Relaxed structures: I-42d CuPN2(110) on P-3m1 ZrSe2(0001)

2 cells of CuPN2(110) on 4 of ZrSe2(0001), with [1-10] along [1-100]; the film is strained by +4.5% and −1.0% in the plane and −0.5% along its normal. The learned potential PET-MAD placed the film on the substrate, for up to three pairs of terminations. DFT then relaxed up to 6 Å on each side of the interface, with the rest of the substrate held and the rest of the film rigid, and the same atoms of each slab alone.

The strained slab of I-42d CuPN2(110) alone (24 Cu, 48 N and 24 P atoms), relaxed in r2SCAN+rVV10:
96
Lattice="0 6.5747 0 -7.5918 0 0 0 0 32" pbc="T T F"
N -7.125 0.879 6.959
N -3.329 4.166 6.959
Cu -2.965 2.301 7.203
Cu -6.761 5.589 7.203
N -3.447 0.384 7.665
N -7.243 3.671 7.665
P -6.655 2.125 7.766
P -2.859 5.412 7.766
N -5.265 2.151 8.676
N -1.469 5.438 8.676
Cu -0.592 0.819 8.753
Cu -4.388 4.106 8.753
P -4.399 0.747 8.965
P -0.604 4.035 8.965
N -1.545 2.72 9.257
N -5.341 6.007 9.257
N -3.434 1.071 10.275
N -7.23 4.359 10.275
Cu -6.314 2.394 10.541
P -2.515 2.426 10.534
P -6.311 5.713 10.534
Cu -2.518 5.682 10.541
N -7.267 0.478 10.768
N -3.471 3.765 10.768
N -1.565 2.116 11.85
N -5.361 5.404 11.85
Cu -4.376 0.778 12.086
P -0.625 0.775 12.086
P -4.421 4.063 12.086
Cu -0.58 4.065 12.086
N -5.342 2.713 12.36
N -1.546 6.001 12.36
N -7.239 1.069 13.379
N -3.443 4.357 13.379
P -6.319 2.414 13.652
Cu -2.501 2.409 13.659
Cu -6.297 5.696 13.659
P -2.523 5.701 13.652
N -3.464 0.461 13.913
N -7.26 3.749 13.913
N -5.359 2.105 14.954
N -1.563 5.392 14.954
P -4.42 0.769 15.216
Cu -0.602 0.763 15.207
Cu -4.398 4.05 15.207
P -0.624 4.057 15.216
N -1.546 2.713 15.49
N -5.342 6.001 15.49
N -3.443 1.069 16.509
N -7.239 4.357 16.509
Cu -6.297 2.409 16.789
P -2.523 2.414 16.782
P -6.319 5.701 16.782
Cu -2.501 5.696 16.789
N -7.26 0.461 17.043
N -3.464 3.749 17.043
N -1.563 2.105 18.084
N -5.359 5.392 18.084
Cu -4.398 0.763 18.337
P -0.624 0.769 18.347
P -4.42 4.057 18.347
Cu -0.602 4.05 18.337
N -5.342 2.713 18.62
N -1.546 6.001 18.62
N -7.239 1.069 19.639
N -3.443 4.357 19.639
P -6.319 2.414 19.912
Cu -2.501 2.409 19.919
Cu -6.297 5.696 19.919
P -2.523 5.701 19.912
N -3.455 0.474 20.15
N -7.251 3.761 20.15
N -5.369 2.11 21.229
N -1.573 5.397 21.229
Cu -0.605 0.748 21.474
P -4.417 0.77 21.459
Cu -4.401 4.035 21.474
P -0.621 4.057 21.459
N -1.534 2.695 21.703
N -5.33 5.982 21.703
N -3.463 1.066 22.753
N -7.259 4.353 22.753
P -2.501 2.386 23.021
P -6.297 5.674 23.021
Cu -6.269 2.476 23.186
Cu -2.473 5.763 23.186
N -7.144 0.512 23.302
N -3.348 3.8 23.302
P -0.936 0.488 24.209
P -4.731 3.775 24.209
N -1.536 2.023 24.303
N -5.332 5.31 24.303
Cu -4.8 0.688 24.669
Cu -1.004 3.975 24.669
N -5.231 2.533 24.981
N -1.436 5.821 24.981
